Relaxed crystal structures

Mg2Ni (P6222), no spin, relaxed in r2SCAN:
{"group": "P6_222", "cell": {"a": 5.152, "c": 13.096}, "sites": [["Ni", "3b", 0, 0, 0.5], ["Ni", "3d", 0.5, 0, 0.5], ["Mg", "6f", 0.5, 0, 0.1157], ["Mg", "6i", 0.1644, 0.3288, 0]]}

Zr3TiNi2 (Fmm2), relaxed in r2SCAN:
{"group": "Fmm2", "cell": {"a": 5.145, "b": 8.634, "c": 9.427}, "sites": [["Ti", "4a", 0, 0, 0.166], ["Zr", "4a", 0, 0, 0.8484], ["Zr", "8c", 0, 0.3342, 0.0103], ["Ni", "8b", 0.25, 0.25, 0.2564]]}

Mg3Ni2Sb (Fmm2), relaxed in PBE:
{"group": "Fmm2", "cell": {"a": 5.248, "b": 8.839, "c": 9.042}, "sites": [["Sb", "4a", 0, 0, 0.17], ["Mg", "4a", 0, 0, 0.8355], ["Mg", "8c", 0, 0.3224, 0.0007], ["Ni", "8b", 0.25, 0.25, 0.2536]]}

Mg5Ni3Sb (C2), relaxed in r2SCAN:
{"group": "C2", "cell": {"a": 8.991, "b": 5.185, "c": 13.055, "beta": 92.99}, "sites": [["Ni", "2b", 0, -0.0153, 0.5], ["Ni", "2b", 0, 0.5, 0.5], ["Ni", "4c", 0.0138, 0.0106, 0.1711], ["Ni", "4c", 0.263, 0.7632, 0.1711], ["Mg", "4c", 0.01, 0.5177, 0.1146], ["Mg", "4c", 0.2363, 0.7608, 0.7888], ["Mg", "4c", 0.2521, 0.7448, 0.5492], ["Mg", "4c", 0.1631, 0.0136, -0.0008], ["Mg", "4c", 0.0971, 0.7448, 0.3341], ["Sb", "4c", 0.9345, 0.24, 0.3342]]}

Mg5Ni3Sb (C222), no spin, relaxed in r2SCAN:
{"group": "C222", "cell": {"a": 8.948, "b": 5.099, "c": 13.231}, "sites": [["Ni", "2d", 0, 0, 0.5], ["Ni", "2c", 0.5, 0, 0.5], ["Ni", "4i", 0, 0, 0.1684], ["Ni", "4k", 0.25, 0.25, 0.8332], ["Mg", "4j", 0, 0.5, 0.1134], ["Sb", "4k", 0.25, 0.25, 0.2197], ["Mg", "4k", 0.25, 0.25, 0.4458], ["Mg", "4e", 0.1618, 0, 0], ["Mg", "8l", 0.0818, 0.7521, 0.3365]]}

NiZnSb (F-43m), relaxed in PBE:
{"group": "F-43m", "cell": {"a": 5.955}, "sites": [["Zn", "4b", 0.5, 0.5, 0.5], ["Ni", "4c", 0.25, 0.25, 0.25], ["Sb", "4a", 0, 0, 0]]}

Zr5TiNi3 (Fmmm), relaxed in r2SCAN:
{"group": "Fmmm", "cell": {"a": 15.442, "b": 8.8, "c": 9.379}, "sites": [["Ti", "8i", 0, 0, 0.1481], ["Zr", "8h", 0, 0.3281, 0], ["Zr", "16n", 0.3373, 0, 0.165], ["Zr", "16o", 0.335, 0.3375, 0], ["Ni", "8f", 0.25, 0.25, 0.25], ["Ni", "16l", 0.0803, 0.25, 0.25]]}

Mg5Ni3Sb (C222), relaxed in PBE:
{"group": "C222", "cell": {"a": 17.257, "b": 6.148, "c": 6.131}, "sites": [["Ni", "2a", 0, 0, 0], ["Ni", "2c", 0.5, 0, 0.5], ["Ni", "4e", 0.1569, 0, 0], ["Ni", "4f", 0.6581, 0, 0.5], ["Mg", "8l", 0.0777, 0.1852, 0.6843], ["Mg", "8l", 0.0809, 0.3154, 0.1846], ["Sb", "4k", 0.25, 0.25, 0.2566], ["Mg", "4k", 0.25, 0.25, 0.7611]]}

Mg5Ni3Sb (P1), relaxed in r2SCAN:
{"group": "P1", "cell": {"a": 5.17, "b": 5.159, "c": 13.129, "alpha": 90.59, "beta": 88.38, "gamma": 120.02}, "sites": [["Ni", "1a", 0, 0, 0.164], ["Ni", "1a", -0.0249, 0.0027, 0.501], ["Ni", "1a", -0.0579, -0.0029, 0.8405], ["Ni", "1a", 0.4742, 0.0043, 0.501], ["Ni", "1a", -0.0015, 0.509, 0.1643], ["Ni", "1a", 0.4558, 0.5078, 0.8386], ["Mg", "1a", 0.5011, 0.0063, 0.1232], ["Mg", "1a", 0.447, 0.0027, 0.8834], ["Mg", "1a", -0.0457, 0.5048, 0.7816], ["Mg", "1a", -0.0288, 0.5019, 0.5539], ["Sb", "1a", 0.4796, 0.5054, 0.4539], ["Mg", "1a", 0.4969, 0.5059, 0.2268], ["Sb", "1a", 0.1317, 0.3174, 0.0014], ["Mg", "1a", 0.7988, 0.6552, 0.0025], ["Mg", "1a", 0.1452, 0.834, 0.3309], ["Mg", "1a", 0.8295, 0.17, 0.3295], ["Mg", "1a", 0.6336, 0.8435, 0.6715], ["Mg", "1a", 0.2851, 0.1636, 0.6731]]}

Mg5Ni3Sb (P2), no spin, relaxed in r2SCAN:
{"group": "P2", "cell": {"a": 5.141, "b": 13.175, "c": 5.147, "beta": 119.87}, "sites": [["Mg", "1a", 0, 0, 0], ["Mg", "1a", 0, 0.2284, 0], ["Mg", "1b", 0, 0.5605, 0.5], ["Mg", "1c", 0.5, 0.8943, 0], ["Mg", "2e", 0.171, 0.7873, 0.3391], ["Mg", "2e", 0.3281, 0.4506, 0.1745], ["Mg", "2e", 0.3409, 0.1143, 0.6694], ["Ni", "1a", 0, 0.6181, 0], ["Ni", "1b", 0, 0.9507, 0.5], ["Ni", "1c", 0.5, 0.2852, 0], ["Ni", "1d", 0.5, 0.2836, 0.5], ["Ni", "1d", 0.5, 0.6175, 0.5], ["Ni", "1d", 0.5, 0.9496, 0.5], ["Sb", "1b", 0, 0.3349, 0.5], ["Sb", "1c", 0.5, 0.6645, 0]]}
